Relaxed crystal structures

TiPt5Sb (P4/mmm), relaxed in r2SCAN:
{"group": "P4/mmm", "cell": {"a": 3.954, "c": 7.6}, "sites": [["Ti", "1a", 0, 0, 0], ["Pt", "1c", 0.5, 0.5, 0], ["Pt", "4i", 0, 0.5, 0.2525], ["Sb", "1d", 0.5, 0.5, 0.5]]}

Pt5CdAs (P4/mmm), relaxed in r2SCAN:
{"group": "P4/mmm", "cell": {"a": 3.98, "c": 7.229}, "sites": [["Pt", "1a", 0, 0, 0], ["Pt", "4i", 0, 0.5, 0.2863], ["Cd", "1c", 0.5, 0.5, 0], ["As", "1b", 0, 0, 0.5]]}

Pt5GaP (P4/mmm), relaxed in r2SCAN:
{"group": "P4/mmm", "cell": {"a": 3.913, "c": 6.888}, "sites": [["Pt", "1a", 0, 0, 0], ["Pt", "4i", 0, 0.5, 0.2903], ["Ga", "1c", 0.5, 0.5, 0], ["P", "1b", 0, 0, 0.5]]}
